Relaxed structures from a DFT study of the coincidence interface of Ru(0001) with Ta-terminated WC-type TaN(0001)

They can include metastable forms and reference structures, such as a clean host or a free molecule. Learned potentials proposed many of the starting structures, and made any amorphous part.

A periodic cell (N39Ru97Ta52), relaxed in r2SCAN with the first 42 atoms held:
188
Lattice="10.8172 0 0 -5.4086 9.368 0 -5.4086 3.1227 23.8692" pbc="T T T"
Ru -0.046 1.542 1.152
Ru 8.016 1.461 1.189
Ru 2.66 1.69 1.189
Ru -1.348 3.868 1.181
Ru 1.404 4 1.177
Ru -2.651 6.147 1.177
Ru -0.004 6.244 1.171
Ru 5.537 6.213 1.189
Ru 2.725 6.268 1.181
Ru -4.056 8.632 1.152
Ru -1.39 8.596 1.181
Ru 1.235 8.585 1.177
Ru 4.089 8.559 1.152
Ru 5.303 1.584 1.329
Ru 6.787 3.802 1.329
Ru 4.124 3.978 1.329
N 0.848 2.87 21.304
N 3.747 3.616 21.335
N -4.156 4.309 21.335
N -1.231 5.017 21.34
N 1.672 5.795 21.34
N -6.237 6.509 21.3
N -3.352 7.193 21.304
N -0.453 7.92 21.34
N 2.492 8.669 21.304
N -5.413 9.367 21.277
N -2.526 10.082 21.3
N 0.396 10.807 21.335
N -7.475 11.509 21.3
Ta 5.404 3.121 22.787
Ta -2.441 3.787 22.788
Ta 0.52 4.522 22.79
Ta 3.342 5.363 22.788
Ta -4.619 5.99 22.79
Ta -1.757 6.651 22.79
Ta 1.225 7.559 22.79
Ta -6.657 8.221 22.754
Ta -3.798 8.862 22.754
Ta -0.914 9.583 22.788
Ta -8.734 10.367 22.79
Ta -5.783 11.017 22.754
Ta -2.886 11.743 22.79
Ru -1.389 2.325 3.312
Ru 1.312 2.375 3.325
Ru -2.702 4.685 3.331
Ru -0.011 4.697 3.292
Ru 2.701 4.725 3.339
Ru -1.366 7.048 3.287
Ru 1.346 7.043 3.292
Ru 4.087 7.04 3.318
Ru -4.045 7.067 3.327
Ru -5.419 9.389 3.304
Ru -2.733 9.43 3.313
Ru -0.039 9.384 3.339
Ru 2.701 9.356 3.327
Ru 6.743 2.314 3.387
Ru 4.008 2.385 3.389
Ru 5.438 4.719 3.387
Ru -0.025 1.608 5.423
Ru 2.666 1.607 5.449
Ru 8.102 1.589 5.44
Ru -1.371 3.929 5.417
Ru 1.332 3.947 5.426
Ru -2.708 6.283 5.416
Ru -0.02 6.284 5.405
Ru 2.69 6.287 5.424
Ru 5.41 6.293 5.436
Ru -4.066 8.639 5.417
Ru -1.381 8.632 5.424
Ru 1.324 8.609 5.408
Ru 4.053 8.618 5.421
Ru 5.377 1.6 5.469
Ru 4.024 3.943 5.458
Ru 6.764 3.927 5.462
Ru -0.045 4.72 7.537
Ru 5.382 4.691 7.522
Ru 2.666 9.424 7.509
Ru -1.385 2.398 7.583
Ru 1.315 2.414 7.603
Ru 4.024 2.395 7.617
Ru 6.752 2.401 7.601
Ru -2.723 4.746 7.574
Ru 2.674 4.741 7.594
Ru -4.051 7.107 7.56
Ru -1.386 7.107 7.56
Ru 1.342 7.073 7.563
Ru 4.031 7.074 7.565
Ru -5.407 9.447 7.552
Ru -2.735 9.438 7.589
Ru -0.025 9.429 7.571
Ru 5.477 6.217 9.524
Ru -0.076 6.291 9.585
Ru 1.358 8.684 9.61
Ru 4.042 8.766 9.551
Ru -0.043 1.635 9.709
Ru 5.408 1.643 9.723
Ru 8.102 1.586 9.714
Ru 2.642 1.651 9.731
Ru -1.416 3.96 9.704
Ru 1.277 3.988 9.701
Ru 4.036 3.969 9.723
Ru 6.723 4.003 9.724
Ru 2.712 6.292 9.736
Ru -2.742 6.362 9.674
Ru -4.08 8.682 9.717
Ru -1.376 8.727 9.683
Ru 4.758 7.435 11.418
Ru 1.065 7.187 11.567
Ru -1.349 7.218 11.726
Ru 2.634 4.401 11.819
Ru -0.168 4.844 11.785
Ru -1.451 2.401 11.9
Ru 4.145 2.423 11.881
Ru 1.145 2.497 11.905
Ru 6.725 2.498 11.87
Ru 5.357 4.75 11.943
Ru -2.775 4.86 11.852
Ru 2.75 9.282 11.869
Ru 0.116 9.487 11.864
Ru -2.656 9.575 11.893
Ru -5.333 9.6 12.134
Ru -3.814 7.213 12.152
Ru 3.039 6.595 12.563
Ta 1.154 7.587 14.147
Ta 2.116 10.354 14.146
Ta 2.527 2.321 14.174
Ta 5.451 3.038 14.196
Ta -2.418 3.783 14.158
Ta 0.547 4.495 14.186
Ta -4.6 5.915 14.202
Ta -1.724 6.606 14.184
Ta -6.609 8.256 14.191
Ta -3.745 8.844 14.238
Ta -0.914 9.566 14.168
Ta -5.765 11.047 14.233
Ta 3.405 5.112 14.376
N -4.13 4.266 15.64
N -1.202 4.988 15.636
N -0.44 7.879 15.642
N 2.513 8.647 15.62
N 0.419 10.764 15.642
N -2.052 2.126 15.662
N 0.874 2.836 15.684
N 3.773 3.497 15.722
N 1.687 5.72 15.678
N 4.61 6.441 15.699
N -3.326 7.155 15.672
N -5.39 9.342 15.689
N -2.504 10.044 15.687
Ta -2.476 3.805 17.049
Ta 1.254 7.416 17.04
Ta 2.086 10.298 17.042
Ta 2.509 2.359 17.076
Ta 5.429 3.076 17.069
Ta 0.435 4.536 17.062
Ta 3.343 5.253 17.111
Ta -4.559 5.966 17.068
Ta -1.654 6.686 17.054
Ta -6.648 8.135 17.054
Ta -3.735 8.848 17.074
Ta -0.829 9.568 17.055
Ta -5.812 11.023 17.07
N 0.844 2.868 18.496
N 3.757 3.575 18.511
N -4.147 4.292 18.493
N -1.236 5.019 18.491
N 1.665 5.755 18.499
N -6.229 6.469 18.498
N -3.317 7.172 18.492
N -0.413 7.899 18.487
N 2.492 8.626 18.475
N -5.407 9.344 18.486
N -2.488 10.063 18.494
N 0.42 10.779 18.489
N -7.488 11.506 18.484
Ta 5.412 3.108 19.929
Ta -2.488 3.824 19.919
Ta 0.424 4.557 19.927
Ta 3.332 5.281 19.933
Ta -4.57 5.986 19.921
Ta -1.662 6.703 19.924
Ta 1.241 7.44 19.921
Ta -6.659 8.159 19.904
Ta -3.745 8.87 19.908
Ta -0.839 9.591 19.92
Ta -8.742 10.315 19.913
Ta -5.821 11.038 19.907
Ta -2.908 11.762 19.925

A slab (N39Ru96Ta52), relaxed in r2SCAN with the first 42 atoms held:
187
Lattice="10.8172 0 0 -5.4086 9.368 0 0 0 34.6429" pbc="T T F"
N 10.813 -0.001 13.622
N 2.882 0.714 13.645
N 8.751 2.142 13.645
N 0.848 2.871 13.648
N 4.58 6.51 13.645
N -3.352 7.194 13.648
N 2.492 8.67 13.648
N 5.805 1.44 13.68
N 3.747 3.616 13.68
N 6.661 4.31 13.68
N -1.231 5.018 13.685
N 1.672 5.795 13.685
N -0.453 7.921 13.685
Ta 4.495 0.215 15.133
Ta 7.492 1 15.135
Ta -0.374 1.65 15.099
Ta 2.523 2.375 15.135
Ta 5.404 3.122 15.132
Ta 8.377 3.787 15.133
Ta 0.52 4.523 15.135
Ta 3.342 5.363 15.133
Ta 6.199 5.991 15.135
Ta -1.757 6.651 15.135
Ta 1.225 7.56 15.135
Ta 4.16 8.221 15.099
Ta -3.798 8.863 15.099
Ru 2.725 0.024 17.395
Ru 10.813 -0.001 17.385
Ru 1.235 2.34 17.391
Ru 4.089 2.314 17.366
Ru 6.762 2.387 17.366
Ru 9.427 2.351 17.395
Ru 2.607 4.584 17.403
Ru 5.362 4.665 17.366
Ru -2.748 4.813 17.403
Ru 4.061 6.991 17.395
Ru -4.005 7.124 17.391
Ru 0.128 9.337 17.403
Ru 2.757 9.27 17.391
Ru -0.106 4.707 17.543
Ru 1.378 6.925 17.543
Ru -1.285 7.102 17.543
Ta 4.573 0.24 6.522
Ta 7.483 0.96 6.521
Ta -0.421 1.682 6.517
Ta 2.493 2.403 6.521
Ta 5.404 3.122 6.524
Ta 8.317 3.843 6.522
Ta 0.412 4.564 6.523
Ta 3.324 5.284 6.522
Ta 6.237 6.003 6.521
Ta -1.668 6.724 6.523
Ta 1.243 7.445 6.523
Ta 4.155 8.165 6.517
Ta -3.748 8.887 6.517
N 10.813 -0.001 7.98
N 2.909 0.721 7.985
N 5.819 1.441 7.989
N 8.732 2.161 7.985
N 0.829 2.884 7.985
N 3.741 3.603 7.989
N 6.653 4.321 7.989
N -1.252 5.043 7.989
N 1.66 5.765 7.989
N 4.573 6.484 7.985
N -3.332 7.203 7.985
N -0.421 7.926 7.989
N 2.49 8.647 7.985
Ta 4.571 0.24 9.382
Ta 7.483 0.96 9.379
Ta -0.42 1.681 9.373
Ta 2.493 2.403 9.379
Ta 5.404 3.122 9.384
Ta 8.318 3.841 9.382
Ta 0.413 4.564 9.383
Ta 3.325 5.285 9.382
Ta 6.237 6.003 9.379
Ta -1.668 6.723 9.383
Ta 1.242 7.446 9.383
Ta 4.155 8.167 9.373
Ta -3.748 8.886 9.373
N 10.813 -0.001 10.803
N 2.908 0.721 10.814
N 5.816 1.44 10.824
N 8.732 2.16 10.814
N 0.832 2.886 10.815
N 3.742 3.606 10.824
N 6.655 4.32 10.824
N -1.249 5.042 10.824
N 1.66 5.768 10.824
N 4.574 6.484 10.814
N -3.33 7.2 10.815
N -0.424 7.924 10.824
N 2.486 8.648 10.815
Ta -0.416 1.681 12.238
Ta 4.154 8.169 12.238
Ta -3.75 8.883 12.238
Ta 4.564 0.237 12.258
Ta 7.479 0.96 12.253
Ta 2.495 2.407 12.253
Ta 5.404 3.122 12.262
Ta 8.323 3.836 12.258
Ta 0.42 4.567 12.263
Ta 3.326 5.293 12.258
Ta 6.24 6 12.253
Ta -1.669 6.717 12.263
Ta 1.237 7.45 12.263
Ru 1.351 0.781 19.519
Ru 4.095 0.775 19.543
Ru 9.458 0.782 19.519
Ru 5.404 3.122 19.531
Ru 8.092 3.161 19.543
Ru 4.027 5.43 19.543
Ru 5.404 7.802 19.519
Ru 6.781 0.8 19.552
Ru -0.028 3.12 19.566
Ru 2.705 3.09 19.552
Ru 1.342 5.42 19.614
Ru -1.391 5.491 19.614
Ru 6.727 5.475 19.552
Ru -2.698 7.828 19.566
Ru 0.037 7.823 19.614
Ru 2.714 7.786 19.566
Ru 10.813 -0.001 21.637
Ru 2.703 0.01 21.657
Ru 5.418 0.015 21.669
Ru 8.118 0 21.657
Ru 1.344 2.333 21.657
Ru 4.057 2.338 21.657
Ru 6.757 2.347 21.657
Ru 9.45 2.339 21.657
Ru -0.017 4.677 21.695
Ru 2.707 4.664 21.669
Ru 5.399 4.681 21.657
Ru 8.088 4.687 21.669
Ru -1.356 7.039 21.695
Ru 1.36 7.018 21.695
Ru 4.06 7.017 21.657
Ru 6.751 7.033 21.657
Ru 1.346 0.777 23.819
Ru 4.054 0.779 23.825
Ru 6.761 0.782 23.827
Ru 9.464 0.78 23.819
Ru -0.005 3.117 23.823
Ru 2.7 3.117 23.827
Ru 5.404 3.122 23.817
Ru 8.109 3.125 23.825
Ru -1.361 5.464 23.827
Ru 1.351 5.46 23.827
Ru 4.05 5.463 23.825
Ru 6.753 5.467 23.827
Ru -2.713 7.81 23.823
Ru -0.002 7.811 23.827
Ru 2.705 7.808 23.823
Ru 5.403 7.809 23.819
Ru 2.699 0.001 25.961
Ru 5.404 0.002 25.962
Ru 10.813 -0.001 25.962
Ru 1.346 2.34 25.959
Ru 4.053 2.343 25.96
Ru 6.755 2.341 25.96
Ru 9.46 2.34 25.961
Ru -0.005 4.682 25.964
Ru 2.702 4.682 25.962
Ru 5.405 4.682 25.96
Ru 8.107 4.682 25.962
Ru -1.358 7.027 25.964
Ru 1.35 7.026 25.964
Ru 4.054 7.025 25.961
Ru 6.757 7.027 25.959
Ru 2.702 9.366 25.959
Ru 1.348 0.781 28.007
Ru 4.055 0.783 28.009
Ru 6.755 0.779 28.01
Ru 9.46 0.78 28.007
Ru -0.006 3.122 28.007
Ru 2.7 3.124 28.01
Ru 5.404 3.122 28.01
Ru 8.105 3.122 28.009
Ru -1.358 5.465 28.006
Ru 1.348 5.462 28.006
Ru 4.054 5.46 28.009
Ru 6.758 5.463 28.01
Ru -2.708 7.808 28.007
Ru -0.002 7.807 28.006
Ru 2.701 7.804 28.007
Ru 5.405 7.806 28.007

A slab (N39Ru96Ta52), relaxed in r2SCAN with the first 42 atoms held:
187
Lattice="10.8172 0 0 -5.4086 9.368 0 0 0 34.8611" pbc="T T F"
N 2.88 0.714 16.038
N 8.749 2.141 16.038
N 0.846 2.87 16.042
N 4.578 6.51 16.038
N -3.354 7.193 16.042
N 2.49 8.669 16.042
N 5.403 9.367 16.015
N 5.803 1.44 16.073
N 3.746 3.616 16.073
N 6.659 4.309 16.073
N -1.233 5.017 16.078
N 1.67 5.795 16.078
N -0.455 7.921 16.078
Ta 4.493 0.215 17.526
Ta 7.49 0.999 17.528
Ta -0.376 1.65 17.492
Ta 2.521 2.375 17.528
Ta 5.403 3.122 17.525
Ta 8.375 3.787 17.526
Ta 0.518 4.523 17.528
Ta 3.34 5.363 17.526
Ta 6.197 5.991 17.528
Ta -1.759 6.651 17.528
Ta 1.223 7.559 17.528
Ta 4.158 8.221 17.492
Ta -3.8 8.862 17.492
Ru 2.724 0.023 19.788
Ru 1.233 2.34 19.784
Ru 4.087 2.314 19.759
Ru 6.76 2.387 19.759
Ru 9.425 2.351 19.788
Ru 2.605 4.584 19.796
Ru 5.361 4.664 19.759
Ru -2.75 4.813 19.796
Ru 4.059 6.991 19.788
Ru -4.007 7.123 19.784
Ru 0.126 9.336 19.796
Ru 2.755 9.27 19.784
Ru 5.403 9.367 19.778
Ru -0.108 4.707 19.936
Ru 1.377 6.925 19.936
Ru -1.287 7.101 19.936
Ru 5.791 0.126 6.737
Ru 2.613 4.283 6.737
Ru -0.591 4.812 6.716
Ru 7.803 4.956 6.737
Ru 1.526 6.454 6.716
Ru -0.954 7.467 6.716
Ru 2.673 0.299 6.823
Ru 4.231 2.202 6.775
Ru 9.212 2.169 6.823
Ru 0.943 2.491 6.82
Ru 6.785 2.567 6.775
Ru 5.192 4.597 6.775
Ru 4.323 6.897 6.823
Ru -3.731 7.299 6.82
Ru 2.77 8.943 6.82
Ru 5.403 9.367 6.9
Ta 4.499 0.179 8.87
Ta 7.517 0.997 8.869
Ta 2.505 2.353 8.869
Ta 5.403 3.122 8.914
Ta 8.403 3.811 8.87
Ta 0.478 4.559 8.878
Ta 3.306 5.376 8.87
Ta 6.185 6.016 8.869
Ta -1.708 6.668 8.878
Ta 1.212 7.506 8.878
Ta -0.375 1.665 8.958
Ta 4.144 8.215 8.958
Ta -3.788 8.854 8.958
N 5.808 1.427 10.341
N 3.733 3.618 10.341
N 6.667 4.32 10.341
N 2.893 0.711 10.39
N 8.745 2.153 10.39
N 0.845 2.885 10.39
N -1.222 5.03 10.35
N 1.653 5.799 10.35
N 4.57 6.5 10.39
N -3.341 7.187 10.39
N -0.45 7.904 10.35
N 2.478 8.662 10.39
N 5.403 9.367 10.436
Ta 4.561 0.237 11.766
Ta 7.474 0.961 11.768
Ta -0.417 1.684 11.797
Ta 2.495 2.408 11.768
Ta 5.403 3.122 11.765
Ta 8.321 3.835 11.766
Ta 0.42 4.567 11.773
Ta 3.325 5.292 11.766
Ta 6.238 5.996 11.768
Ta -1.672 6.714 11.773
Ta 1.233 7.452 11.773
Ta 4.149 8.169 11.797
Ta -3.75 8.881 11.797
N 2.909 0.723 13.213
N 5.812 1.44 13.209
N 8.726 2.162 13.213
N 0.837 2.891 13.215
N 3.741 3.608 13.209
N 6.654 4.317 13.209
N -1.249 5.039 13.214
N 1.659 5.771 13.214
N 4.572 6.48 13.213
N -3.332 7.191 13.215
N -0.429 7.923 13.214
N 2.476 8.651 13.215
N 5.403 9.367 13.221
Ta 4.561 0.237 14.646
Ta 7.475 0.961 14.644
Ta -0.418 1.682 14.638
Ta 2.495 2.408 14.644
Ta 5.403 3.122 14.647
Ta 8.321 3.836 14.646
Ta 3.325 5.292 14.646
Ta 6.238 5.997 14.644
Ta 4.15 8.169 14.638
Ta -3.751 8.882 14.638
Ta 0.419 4.568 14.652
Ta -1.67 6.715 14.652
Ta 1.233 7.451 14.652
Ru 1.351 0.782 21.91
Ru 4.093 0.776 21.94
Ru 9.454 0.783 21.91
Ru 5.403 3.122 21.925
Ru 8.089 3.161 21.94
Ru 4.026 5.428 21.94
Ru 5.402 7.8 21.91
Ru 6.777 0.8 21.952
Ru -0.028 3.12 21.96
Ru 2.705 3.093 21.952
Ru 1.341 5.421 22.013
Ru -1.393 5.489 22.013
Ru 6.726 5.472 21.952
Ru -2.701 7.826 21.96
Ru 0.033 7.823 22.013
Ru 2.711 7.788 21.96
Ru 5.403 9.367 24.041
Ru 2.7 0.008 24.066
Ru 5.416 0.014 24.082
Ru 8.118 0 24.066
Ru 1.342 2.331 24.066
Ru 4.055 2.335 24.07
Ru 6.757 2.348 24.07
Ru 9.45 2.338 24.066
Ru -0.019 4.676 24.107
Ru 2.704 4.664 24.082
Ru 5.395 4.682 24.07
Ru 8.087 4.688 24.082
Ru -1.358 7.04 24.107
Ru 1.359 7.017 24.107
Ru 4.057 7.019 24.066
Ru 6.748 7.034 24.066
Ru 1.342 0.777 26.22
Ru 4.052 0.777 26.225
Ru 6.762 0.78 26.227
Ru 9.463 0.778 26.22
Ru -0.01 3.116 26.226
Ru 2.695 3.115 26.227
Ru 5.403 3.122 26.213
Ru 8.108 3.124 26.225
Ru -1.363 5.465 26.23
Ru 1.347 5.459 26.23
Ru 4.048 5.464 26.225
Ru 6.751 5.47 26.227
Ru -2.713 7.812 26.226
Ru -0.003 7.809 26.23
Ru 2.705 7.805 26.226
Ru 5.402 7.81 26.22
Ru 2.7 0.006 28.275
Ru 5.405 0.003 28.274
Ru 8.109 0 28.273
Ru 1.345 2.338 28.273
Ru 4.052 2.343 28.27
Ru 6.752 2.342 28.27
Ru 9.451 2.339 28.275
Ru -0.008 4.684 28.281
Ru 2.7 4.679 28.274
Ru 5.403 4.681 28.27
Ru 8.102 4.683 28.274
Ru -1.356 7.026 28.281
Ru 1.346 7.023 28.281
Ru 4.056 7.019 28.275
Ru 6.753 7.027 28.273
Ru 5.403 9.367 28.274
